Hexagonal PtHg5 from first principles

This crystal was modelled from PtAg5 (P-62m; itself a constructed crystal) by replacing Ag by Hg.

The geometry is from PBEsol (VASP, 450 eV cutoff) under symmetry constraints. Single-point runs followed with the hybrid HSE06 (VASP). Values from the machine-learned potential MACE-MPA-0 and r2SCAN (VASP) follow a separate relaxation.

Computing times, on virtual CPUs of a shared Intel Xeon server
Method | k-points | One run
PBEsol (VASP) | 9×9×9 | 72 s on 1 CPU
r2SCAN (VASP) | 9×9×9 | 3.3 min on 1 CPU
HSE06 (VASP) | 8×8×8 | 17 min on 16 CPUs
RPA@r2SCAN (VASP) | n/a | 2.4 h on 16 CPUs
MACE-MPA-0 | n/a | under 1 s on 1 CPU
One run is the wall time to compute the 6-atom cell from scratch, at fixed geometry with those k-points, plus any analysis of its bands, orbitals and charges, which differs between methods. HSE06 (VASP) takes its exact exchange from every second k-point along each axis. The RPA's time for a cell covers about twenty starts of its program, on the primitive cell and several k-meshes, which count as one run.

A machine-learned potential finds that this structure, once disturbed, distorts and gains at least 131 meV per atom. HSE06 tends to make a metal's bands too wide and its moments too large, so a GGA is often nearer to measurement. The density of states is a broadened average over interpolated bands, and can be 20% or more from the value at the Fermi level itself.

The crystal is hexagonal, P-62m (No. 189), with a = 5.176 Å, c = 5.215 Å. Its sites are Hg 2c (1/3, 2/3, 0), 3g (0, 0.6742, 1/2); Pt 1a (0, 0, 0).

At 0 K, MACE-MPA-0 finds it unstable, with imaginary vibration at the zone centre (down to 30i cm⁻¹). In PBEsol it is unstable against its elements. The RPA's numerical error is about 5 meV per atom in a crystal with a clear gap and 15 in one without, or at times three times that, so it doesn't resolve smaller differences. In RPA@r2SCAN (VASP), at the PBEsol geometry and so with some strain energy, this crystal's formation energy from the elements is 0.116 eV/atom.

Method | Formation energy (eV/atom) | Volume per atom (Å³) | Density of states at E_F (states/eV per atom)
PBEsol | 0.103 | 20.17 | 0.34
HSE06 | n/a | n/a | 0.26
MACE-MPA-0 | 0.168 | 22.61 | n/a
r2SCAN | 0.160 | 21.69 | 0.36

It has no band gap in PBEsol. It has none in HSE06 either. BEEF-vdW in the program VASP disagrees on the formation energy, giving 0.311 eV/atom.